Relaxed structures: P21/m TaSe3(001) on I-42m NiSi3P4(100)

3 cells of TaSe3(001) on 2 of NiSi3P4(100), with [100] along [010]; the film is strained by +4.4% and −2.0% in the plane and +0.0% along its normal. The learned potential PET-MAD placed the film on the substrate, for up to three pairs of terminations. DFT then relaxed up to 6 Å on each side of the interface, with the rest of the substrate held and the rest of the film rigid, and the same atoms of each slab alone.

The interface (18 Ni, 72 P, 72 Se, 54 Si and 24 Ta atoms), relaxed in r2SCAN+rVV10:
240
Lattice="10.3096 0 0 0 10.3379 0 0 0 57.6" pbc="T T F"
P 0.665 3.817 7.241
P 5.82 3.817 7.241
P 4.309 2.112 7.263
P 9.464 2.112 7.263
Si 2.992 7.216 8.195
Si 8.147 7.216 8.195
Si 2.526 2.878 8.42
Si 7.68 2.878 8.42
Si 4.815 5.405 8.618
Si 9.97 5.405 8.618
Ni 4.633 0.559 8.756
Ni 9.788 0.559 8.756
P 3.951 8.951 9.533
P 9.106 8.951 9.533
P 1.307 1.265 9.558
P 6.462 1.265 9.558
P 1.39 6.361 9.745
P 6.545 6.361 9.745
P 3.64 4.067 10.019
P 8.795 4.067 10.019
Si 5.049 2.52 10.894
Si 10.204 2.52 10.894
Si 0.144 7.797 10.949
Si 5.299 7.797 10.949
Si 2.655 10.29 10.851
Si 7.809 10.29 10.851
Ni 2.431 5.259 11.309
Ni 7.586 5.259 11.309
P 3.898 6.489 12.247
P 9.053 6.489 12.247
P 3.894 1.187 12.299
P 9.049 1.187 12.299
P 1.215 3.823 12.268
P 6.37 3.823 12.268
P 1.304 9.158 12.311
P 6.459 9.158 12.311
Ni 0 0 13.558
Ni 5.155 0 13.558
Si 2.577 2.584 13.558
Si 7.732 2.584 13.558
Si 0 5.169 13.558
Si 5.155 5.169 13.558
Si 2.577 7.753 13.558
Si 7.732 7.753 13.558
P 1.245 1.228 14.803
P 6.4 1.228 14.803
P 3.91 9.11 14.803
P 9.064 9.11 14.803
P 3.823 3.942 14.89
P 8.977 3.942 14.89
P 1.332 6.396 14.89
P 6.487 6.396 14.89
Si 2.577 0 16.135
Si 7.732 0 16.135
Si 0 2.584 16.135
Si 5.155 2.584 16.135
Ni 2.577 5.169 16.135
Ni 7.732 5.169 16.135
Si 0 7.753 16.135
Si 5.155 7.753 16.135
P 1.332 3.942 17.381
P 6.487 3.942 17.381
P 3.823 6.396 17.381
P 8.977 6.396 17.381
P 3.91 1.228 17.467
P 9.064 1.228 17.467
P 1.245 9.11 17.467
P 6.4 9.11 17.467
Ni 0 0 18.713
Ni 5.155 0 18.713
Si 2.577 2.584 18.713
Si 7.732 2.584 18.713
Si 0 5.169 18.713
Si 5.155 5.169 18.713
Si 2.577 7.753 18.713
Si 7.732 7.753 18.713
P 1.245 1.228 19.958
P 6.4 1.228 19.958
P 3.823 3.942 20.045
P 8.977 3.942 20.045
P 1.332 6.396 20.045
P 6.487 6.396 20.045
P 3.91 9.11 19.958
P 9.064 9.11 19.958
Si 2.577 0 21.29
Si 7.732 0 21.29
Si 0 2.584 21.29
Si 5.155 2.584 21.29
Ni 2.577 5.169 21.29
Ni 7.732 5.169 21.29
Si 0 7.753 21.29
Si 5.155 7.753 21.29
P 1.332 3.942 22.535
P 6.487 3.942 22.535
P 3.823 6.396 22.535
P 8.977 6.396 22.535
P 3.91 1.228 22.622
P 9.064 1.228 22.622
P 1.245 9.11 22.622
P 6.4 9.11 22.622
Ni 0 0 23.868
Ni 5.155 0 23.868
Si 2.577 2.584 23.868
Si 7.732 2.584 23.868
Si 0 5.169 23.868
Si 5.155 5.169 23.868
Si 2.577 7.753 23.868
Si 7.732 7.753 23.868
P 1.224 1.242 25.109
P 6.434 1.171 25.13
P 3.927 9.095 25.108
P 9.024 3.915 25.192
P 3.753 3.978 25.203
P 1.351 6.391 25.214
P 6.489 6.437 25.181
P 9.08 9.094 25.15
Si 5.104 2.57 26.32
Ni 7.842 5.26 26.341
Si 2.521 10.285 26.392
Si 0.043 2.603 26.51
Ni 2.601 5.228 26.525
Si 0.044 7.74 26.495
Si 5.159 7.75 26.507
Si 7.725 10.237 26.553
P 6.485 3.969 27.361
P 3.827 1.228 27.676
P 9.091 1.181 27.833
P 1.303 4.063 27.789
P 3.913 6.402 27.835
P 8.997 6.458 27.753
P 1.442 8.953 27.816
P 6.443 8.963 27.982
Si 7.504 2.546 28.739
Si 3.457 8.414 28.933
Ni 0.117 10.25 28.913
Ni 4.869 10.172 28.942
Si 2.554 2.609 28.972
Si 5.713 5.4 28.957
Si 10.045 5.088 29.156
Si 7.465 7.182 29.34
P 5.748 1.631 29.86
P 4.501 3.522 29.894
P 8.297 4.106 30.031
P 1.373 1.097 30.136
Se 9.342 9.267 30.762
Se 0.031 5.813 31.46
Se 0.055 2.025 31.819
Se 6.459 5.615 31.99
Se 6.413 9.1 31.956
Se 6.649 2.135 32.094
Se 3.702 0.443 32.207
Se 3.564 3.835 32.185
Se 3.676 7.33 32.166
Ta 8.309 7.371 32.362
Ta 8.505 4.028 32.569
Ta 8.466 0.292 32.668
Ta 4.546 2.139 33.975
Ta 4.524 5.623 33.96
Ta 4.521 9.034 33.964
Se 9.365 5.729 34.217
Se 9.484 8.97 34.173
Se 9.315 2.228 34.343
Se 2.617 0.441 34.581
Se 2.663 3.878 34.601
Se 2.596 7.321 34.593
Se 6.417 0.406 34.711
Se 6.415 3.909 34.656
Se 6.413 7.332 34.666
Se 4.631 2.162 36.716
Se 4.631 5.608 36.716
Se 4.631 9.054 36.716
Se 8.454 2.157 36.866
Se 8.454 5.603 36.866
Se 8.454 9.049 36.866
Se 1.706 0.425 37.087
Se 1.706 3.871 37.087
Se 1.706 7.316 37.087
Ta 6.502 0.429 37.429
Ta 6.502 3.875 37.429
Ta 6.502 7.321 37.429
Ta 2.668 2.152 38.814
Ta 2.668 5.598 38.814
Ta 2.668 9.044 38.814
Se 7.415 2.108 39.172
Se 7.415 5.554 39.172
Se 7.415 9 39.172
Se 4.588 0.434 39.431
Se 4.588 3.88 39.431
Se 4.588 7.326 39.431
Se 0.973 0.433 39.881
Se 0.973 3.879 39.881
Se 0.973 7.324 39.881
Se 2.936 2.15 41.623
Se 2.936 5.596 41.623
Se 2.936 9.042 41.623
Se 9.634 2.156 42.074
Se 9.634 5.602 42.074
Se 9.634 9.048 42.074
Se 6.803 0.474 42.329
Se 6.803 3.92 42.329
Se 6.803 7.366 42.329
Ta 1.245 0.429 42.695
Ta 1.245 3.875 42.695
Ta 1.245 7.321 42.695
Ta 7.722 2.151 44.072
Ta 7.722 5.598 44.072
Ta 7.722 9.043 44.072
Se 2.212 2.163 44.425
Se 2.212 5.609 44.425
Se 2.212 9.055 44.425
Se 5.774 0.419 44.634
Se 5.774 3.865 44.634
Se 5.774 7.311 44.634
Se 9.592 0.428 44.786
Se 9.592 3.874 44.786
Se 9.592 7.32 44.786
Se 7.771 2.145 46.803
Se 7.771 5.591 46.803
Se 7.771 9.037 46.803
Se 1.274 2.147 47.026
Se 1.274 5.593 47.026
Se 1.274 9.039 47.026
Se 4.803 0.415 47.124
Se 4.803 3.861 47.124
Se 4.803 7.307 47.124
Ta 9.628 0.421 47.529
Ta 9.628 3.867 47.529
Ta 9.628 7.313 47.529
Ta 5.808 2.138 48.814
Ta 5.808 5.584 48.814
Ta 5.808 9.03 48.814
Se 0.204 2.144 49.281
Se 0.204 5.59 49.281
Se 0.204 9.036 49.281
Se 7.708 0.419 49.513
Se 7.708 3.865 49.513
Se 7.708 7.311 49.513
Se 4.59 0.412 50.267
Se 4.59 3.858 50.267
Se 4.59 7.304 50.267

The strained slab of P21/m TaSe3(001) alone (72 Se and 24 Ta atoms), relaxed in r2SCAN+rVV10:
96
Lattice="10.3096 0 0 0 10.3379 0 0 0 33.6" pbc="T T F"
Se 6.435 2.822 7.271
Se 6.435 6.268 7.271
Se 6.435 9.714 7.271
Se 9.523 2.821 8.039
Se 9.523 6.267 8.039
Se 9.523 9.713 8.039
Se 1.962 1.096 8.257
Se 1.962 4.542 8.257
Se 1.962 7.988 8.257
Ta 7.636 1.099 8.728
Ta 7.635 4.545 8.728
Ta 7.635 7.991 8.728
Ta 1.149 2.818 10.014
Ta 1.149 6.264 10.014
Ta 1.149 9.71 10.014
Se 6.625 2.826 10.418
Se 6.625 6.272 10.418
Se 6.625 9.718 10.418
Se 3.07 1.092 10.584
Se 3.07 4.538 10.584
Se 3.07 7.984 10.584
Se 9.585 1.095 10.75
Se 9.585 4.541 10.75
Se 9.585 7.987 10.75
Se 1.062 2.817 12.769
Se 1.062 6.263 12.769
Se 1.062 9.709 12.769
Se 7.548 2.813 12.919
Se 7.548 6.259 12.919
Se 7.548 9.705 12.919
Se 3.987 1.08 13.14
Se 3.987 4.526 13.14
Se 3.987 7.972 13.14
Ta 9.5 1.085 13.481
Ta 9.5 4.53 13.481
Ta 9.5 7.976 13.481
Ta 3.025 2.807 14.866
Ta 3.025 6.253 14.866
Ta 3.025 9.699 14.866
Se 8.587 2.764 15.224
Se 8.587 6.21 15.224
Se 8.587 9.655 15.224
Se 1.105 1.089 15.483
Se 1.105 4.535 15.483
Se 1.105 7.981 15.483
Se 4.72 1.088 15.934
Se 4.72 4.534 15.934
Se 4.72 7.98 15.934
Se 2.757 2.806 17.675
Se 2.757 6.252 17.675
Se 2.757 9.698 17.675
Se 6.368 2.812 18.127
Se 6.368 6.258 18.127
Se 6.368 9.704 18.127
Se 9.2 1.129 18.382
Se 9.2 4.575 18.382
Se 9.2 8.021 18.382
Ta 4.447 1.085 18.748
Ta 4.447 4.531 18.748
Ta 4.447 7.977 18.748
Ta 8.28 2.807 20.124
Ta 8.28 6.253 20.124
Ta 8.28 9.699 20.124
Se 3.481 2.819 20.477
Se 3.481 6.265 20.477
Se 3.481 9.711 20.477
Se 10.228 1.074 20.686
Se 10.228 4.52 20.686
Se 10.228 7.966 20.686
Se 6.41 1.084 20.839
Se 6.41 4.53 20.839
Se 6.41 7.976 20.839
Se 8.231 2.8 22.856
Se 8.231 6.246 22.856
Se 8.231 9.692 22.856
Se 4.418 2.803 23.078
Se 4.418 6.249 23.078
Se 4.418 9.695 23.078
Se 0.89 1.071 23.176
Se 0.89 4.517 23.176
Se 0.89 7.963 23.176
Ta 6.375 1.077 23.581
Ta 6.375 4.523 23.581
Ta 6.375 7.969 23.581
Ta 10.195 2.794 24.867
Ta 10.195 6.24 24.867
Ta 10.195 9.686 24.867
Se 5.489 2.8 25.334
Se 5.489 6.246 25.334
Se 5.489 9.692 25.334
Se 8.294 1.075 25.566
Se 8.294 4.521 25.566
Se 8.294 7.967 25.566
Se 1.102 1.067 26.319
Se 1.102 4.513 26.319
Se 1.102 7.959 26.319

The interface (18 Ni, 72 P, 72 Se, 54 Si and 24 Ta atoms), relaxed in r2SCAN+rVV10:
240
Lattice="10.3096 0 0 0 10.3379 0 0 0 57.6" pbc="T T F"
P 1.704 4.576 7.149
P 6.859 4.576 7.149
P 3.296 6.228 7.213
P 8.451 6.228 7.213
Si 2.792 2.784 8.205
Si 7.947 2.784 8.205
Si 5.099 5.339 8.481
Si 10.254 5.339 8.481
Si 2.261 7.88 8.551
Si 7.415 7.88 8.551
Ni 0.871 9.695 8.881
Ni 6.026 9.695 8.881
P 1.3 1.422 9.44
P 6.455 1.422 9.44
P 4.037 9.04 9.54
P 9.192 9.04 9.54
P 3.863 3.975 9.814
P 9.018 3.975 9.814
P 1.308 6.384 9.962
P 6.463 6.384 9.962
Si 2.551 10.32 10.728
Si 7.705 10.32 10.728
Si 5.148 2.533 10.938
Si 10.303 2.533 10.938
Si 0.029 7.822 11.048
Si 5.183 7.822 11.048
Ni 2.603 5.135 11.128
Ni 7.757 5.135 11.128
P 1.305 3.881 12.238
P 6.46 3.881 12.238
P 3.869 1.187 12.254
P 9.023 1.187 12.254
P 3.838 6.439 12.258
P 8.993 6.439 12.258
P 1.314 9.171 12.306
P 6.469 9.171 12.306
Ni 0 0 13.546
Ni 5.155 0 13.546
Si 2.577 2.584 13.546
Si 7.732 2.584 13.546
Si 0 5.169 13.546
Si 5.155 5.169 13.546
Si 2.577 7.753 13.546
Si 7.732 7.753 13.546
P 1.245 1.228 14.791
P 6.4 1.228 14.791
P 3.91 9.11 14.791
P 9.064 9.11 14.791
P 3.823 3.942 14.878
P 8.977 3.942 14.878
P 1.332 6.396 14.878
P 6.487 6.396 14.878
Si 2.577 0 16.123
Si 7.732 0 16.123
Si 0 2.584 16.123
Si 5.155 2.584 16.123
Ni 2.577 5.169 16.123
Ni 7.732 5.169 16.123
Si 0 7.753 16.123
Si 5.155 7.753 16.123
P 1.332 3.942 17.369
P 6.487 3.942 17.369
P 3.823 6.396 17.369
P 8.977 6.396 17.369
P 3.91 1.228 17.456
P 9.064 1.228 17.456
P 1.245 9.11 17.456
P 6.4 9.11 17.456
Ni 0 0 18.701
Ni 5.155 0 18.701
Si 2.577 2.584 18.701
Si 7.732 2.584 18.701
Si 0 5.169 18.701
Si 5.155 5.169 18.701
Si 2.577 7.753 18.701
Si 7.732 7.753 18.701
P 1.245 1.228 19.946
P 6.4 1.228 19.946
P 3.91 9.11 19.946
P 9.064 9.11 19.946
P 3.823 3.942 20.033
P 8.977 3.942 20.033
P 1.332 6.396 20.033
P 6.487 6.396 20.033
Si 2.577 0 21.278
Si 7.732 0 21.278
Si 0 2.584 21.278
Si 5.155 2.584 21.278
Ni 2.577 5.169 21.278
Ni 7.732 5.169 21.278
Si 0 7.753 21.278
Si 5.155 7.753 21.278
P 1.332 3.942 22.523
P 6.487 3.942 22.523
P 3.823 6.396 22.523
P 8.977 6.396 22.523
P 3.91 1.228 22.61
P 9.064 1.228 22.61
P 1.245 9.11 22.61
P 6.4 9.11 22.61
Ni 0 0 23.855
Ni 5.155 0 23.855
Si 2.577 2.584 23.855
Si 7.732 2.584 23.855
Si 0 5.169 23.855
Si 5.155 5.169 23.855
Si 2.577 7.753 23.855
Si 7.732 7.753 23.855
P 6.451 1.174 25.09
P 9.05 9.144 25.131
P 3.836 9.191 25.102
P 1.233 1.218 25.159
P 3.843 3.869 25.18
P 8.957 3.908 25.184
P 1.377 6.36 25.198
P 6.53 6.396 25.158
Si 5.213 7.844 26.272
Si 5.141 2.422 26.418
Ni 7.753 5.171 26.422
Si 0.083 7.819 26.408
Si 10.157 2.479 26.489
Ni 2.554 4.994 26.503
Si 2.53 0.031 26.595
Si 7.7 0.008 26.573
P 3.83 6.554 27.396
P 6.398 3.918 27.524
P 9.025 6.507 27.558
P 0.967 3.973 27.689
P 6.32 9.075 27.809
P 1.208 9.088 27.932
P 3.93 1.224 27.968
P 8.956 1.219 28.079
Si 2.992 3.413 28.223
Si 5.133 5.332 28.7
Si 3.096 8.115 28.914
Si 8.216 8.224 28.897
Ni 4.666 9.765 29.011
Ni 9.764 9.804 29.004
Si 7.574 2.881 29.119
Si 0.091 5.504 29.057
P 6.985 6.327 29.672
P 3.508 4.566 30.103
P 2.026 6.29 30.052
P 8.468 4.712 30.206
Se 6.36 2.658 31.21
Se 6.425 9.685 31.332
Se 6.068 6.354 31.797
Se 9.585 2.768 32.226
Se 9.564 9.743 32.199
Se 9.512 6.43 32.322
Se 2.03 1.142 32.517
Se 1.875 4.584 32.597
Se 2.034 8.041 32.557
Ta 7.653 1.059 32.845
Ta 7.746 4.525 32.801
Ta 7.622 8.109 32.991
Ta 1.128 2.824 34.307
Se 6.525 2.859 34.349
Ta 1.118 6.341 34.314
Ta 1.141 9.774 34.285
Se 6.63 6.261 34.565
Se 6.612 9.79 34.607
Se 3.064 1.135 34.914
Se 3.02 4.582 34.934
Se 3.046 8.05 34.916
Se 9.533 1.136 34.978
Se 9.543 4.575 34.967
Se 9.554 8.061 35.009
Se 0.996 2.868 37.031
Se 0.996 6.314 37.031
Se 0.996 9.76 37.031
Se 7.482 2.864 37.181
Se 7.482 6.309 37.181
Se 7.482 9.755 37.181
Se 3.921 1.131 37.402
Se 3.921 4.577 37.402
Se 3.921 8.023 37.402
Ta 9.435 1.135 37.743
Ta 9.435 4.581 37.743
Ta 9.435 8.027 37.743
Ta 2.959 2.858 39.129
Ta 2.959 6.304 39.129
Ta 2.959 9.75 39.129
Se 8.522 2.814 39.486
Se 8.522 6.26 39.486
Se 8.522 9.706 39.486
Se 1.039 1.14 39.745
Se 1.039 4.586 39.745
Se 1.039 8.032 39.745
Se 4.654 1.139 40.196
Se 4.654 4.585 40.196
Se 4.654 8.031 40.196
Se 2.691 2.856 41.938
Se 2.691 6.302 41.938
Se 2.691 9.748 41.938
Se 6.302 2.862 42.389
Se 6.302 6.308 42.389
Se 6.302 9.754 42.389
Se 9.134 1.18 42.644
Se 9.134 4.626 42.644
Se 9.134 8.072 42.644
Ta 4.382 1.135 43.01
Ta 4.382 4.581 43.01
Ta 4.382 8.027 43.01
Ta 8.214 2.858 44.386
Ta 8.214 6.304 44.386
Ta 8.214 9.75 44.386
Se 3.415 2.869 44.739
Se 3.415 6.315 44.739
Se 3.415 9.761 44.739
Se 10.163 1.125 44.949
Se 10.163 4.571 44.949
Se 10.163 8.017 44.949
Se 6.345 1.134 45.101
Se 6.345 4.58 45.101
Se 6.345 8.026 45.101
Se 8.166 2.851 47.118
Se 8.166 6.297 47.118
Se 8.166 9.743 47.118
Se 4.353 2.854 47.34
Se 4.353 6.3 47.34
Se 4.353 9.746 47.34
Se 0.824 1.121 47.439
Se 0.824 4.567 47.439
Se 0.824 8.013 47.439
Ta 6.309 1.127 47.844
Ta 6.309 4.573 47.844
Ta 6.309 8.019 47.844
Ta 10.129 2.845 49.129
Ta 10.129 6.29 49.129
Ta 10.129 9.736 49.129
Se 5.423 2.85 49.596
Se 5.423 6.296 49.596
Se 5.423 9.742 49.596
Se 8.229 1.125 49.828
Se 8.229 4.571 49.828
Se 8.229 8.017 49.828
Se 1.037 1.118 50.581
Se 1.037 4.564 50.581
Se 1.037 8.01 50.581
